Relaxed crystal structures

LaH2F (Fm-3m), relaxed in r2SCAN:
{"group": "Fm-3m", "cell": {"a": 5.627}, "sites": [["La", "4a", 0, 0, 0], ["F", "4b", 0.5, 0.5, 0.5], ["H", "8c", 0.25, 0.25, 0.25]]}

La6Al2CN (Fm-3m), relaxed in r2SCAN:
{"group": "Fm-3m", "cell": {"a": 10.332}, "sites": [["N", "4a", 0, 0, 0], ["C", "4b", 0.5, 0.5, 0.5], ["Al", "8c", 0.25, 0.25, 0.25], ["La", "24e", 0.2492, 0, 0]]}

La6Pb2CN (Fm-3m), relaxed in r2SCAN:
{"group": "Fm-3m", "cell": {"a": 10.368}, "sites": [["N", "4a", 0, 0, 0], ["C", "4b", 0.5, 0.5, 0.5], ["Pb", "8c", 0.25, 0.25, 0.25], ["La", "24e", 0.2492, 0, 0]]}

LaMg2Hg (Fm-3m), relaxed in r2SCAN:
{"group": "Fm-3m", "cell": {"a": 7.283}, "sites": [["La", "4a", 0, 0, 0], ["Hg", "4b", 0.5, 0.5, 0.5], ["Mg", "8c", 0.25, 0.25, 0.25]]}

La6In2ON (Fm-3m), relaxed in r2SCAN:
{"group": "Fm-3m", "cell": {"a": 10.223}, "sites": [["N", "4a", 0, 0, 0], ["O", "4b", 0.5, 0.5, 0.5], ["In", "8c", 0.25, 0.25, 0.25], ["La", "24e", 0.2478, 0, 0]]}
